Relaxed point defects in Sr4Cu2O7 (P21/c)

Each is one defect in a periodic cell, named by the atoms that it adds and removes. Nearby atoms may have rearranged, and its site needn't be the most stable one. Unless it was free, the lattice is the bulk crystal's, which may come from another functional.

One O vacancy (Cu16O55Sr32), relaxed in r2SCAN+rVV10:
103
Lattice="0 -10.836 0 2.2476 16.254 9.8274 -13.3822 0 -0.2101" pbc="T T T"
O -13.376 -5.401 -0.205
O -6.686 -5.416 -0.104
O -8.943 -9.397 0.21
O -8.914 -3.978 0.207
O -2.23 -3.969 0.319
Sr -8.879 -6.675 0.444
O -2.277 -9.219 0.455
Sr -2.216 -6.659 0.511
Sr -8.891 -1.258 0.452
Sr -2.184 -1.232 0.559
Cu -7.21 -4.02 1.031
Cu -7.237 1.397 1.031
Cu -0.52 -4.003 1.136
Cu -0.589 1.485 1.269
O -12.161 -3.914 1.672
Sr -12.3 -6.587 1.811
O -5.458 -3.935 1.771
Sr -12.38 -1.187 1.81
O -5.5 1.484 1.768
O -12.255 1.687 1.796
Sr -5.677 -6.637 1.919
Sr -5.69 -1.22 1.91
O -7.701 -2.665 2.093
O -7.713 2.761 2.089
O -1.017 -2.649 2.213
O -1.185 -5.481 2.608
O -7.893 -5.368 2.562
O -7.917 0.051 2.562
Sr -9.921 -3.908 2.735
O -1.211 0.168 2.651
Sr -9.945 1.516 2.75
Sr -3.221 -3.912 2.824
O -10.146 -1.216 2.883
Sr -3.339 1.427 2.869
O -3.397 4.103 2.94
O -10.126 4.221 2.892
O -3.459 -1.203 2.969
Cu -8.398 -1.306 3.624
Cu -8.382 4.114 3.626
Cu -1.694 -1.272 3.706
Cu -1.694 4.058 3.716
Sr -6.743 1.442 4.215
Sr -6.72 6.866 4.204
Sr -0.03 6.87 4.293
O -6.687 -1.27 4.444
Sr 0.016 1.374 4.401
O -6.672 4.14 4.445
O 0.022 -1.249 4.546
O 0.008 4.063 4.485
O -8.915 -2.707 4.756
O -2.214 -2.718 4.847
O -2.192 2.645 4.797
O -8.923 2.722 4.759
O -11.125 1.255 5.082
O -11.157 6.694 5.075
O -4.442 6.682 5.145
O -4.462 1.272 5.186
Sr -11.099 -1.447 5.321
Sr -11.106 3.973 5.334
Sr -4.414 -1.452 5.407
Sr -4.419 3.972 5.422
Cu -9.42 1.304 5.894
Cu -9.445 6.738 5.901
Cu -2.745 1.307 5.999
Cu -2.738 6.733 5.985
O -7.673 1.226 6.631
O -7.697 6.647 6.636
O -0.985 6.643 6.728
O -1.003 1.225 6.758
Sr -7.913 3.932 6.797
Sr -7.895 9.34 6.786
Sr -1.21 3.928 6.89
Sr -1.203 9.339 6.869
O -9.933 5.388 6.97
O -3.229 5.373 7.048
O -9.904 10.783 6.958
O -3.233 10.79 7.058
O -10.119 2.67 7.415
O -10.129 8.086 7.435
O -3.43 2.676 7.516
O -3.434 8.087 7.519
Sr -5.465 6.634 7.697
Sr -5.459 12.059 7.698
O -5.665 3.937 7.842
O -5.661 9.354 7.848
Sr 1.254 12.074 7.815
Sr 1.232 6.646 7.851
O 0.997 3.954 7.955
O 1.022 9.368 7.96
Cu -10.618 4.031 8.492
Cu -10.61 9.452 8.491
Cu -3.922 4.031 8.584
Cu -3.917 9.45 8.577
Sr -8.935 12.129 9.049
Sr -8.985 6.696 9.104
Sr -2.255 6.703 9.176
Sr -2.25 12.12 9.165
O -8.901 9.414 9.315
O -8.9 14.844 9.332
O -2.211 9.42 9.399
O -2.211 14.835 9.408
O -4.451 5.429 9.714
O 2.243 16.217 9.822
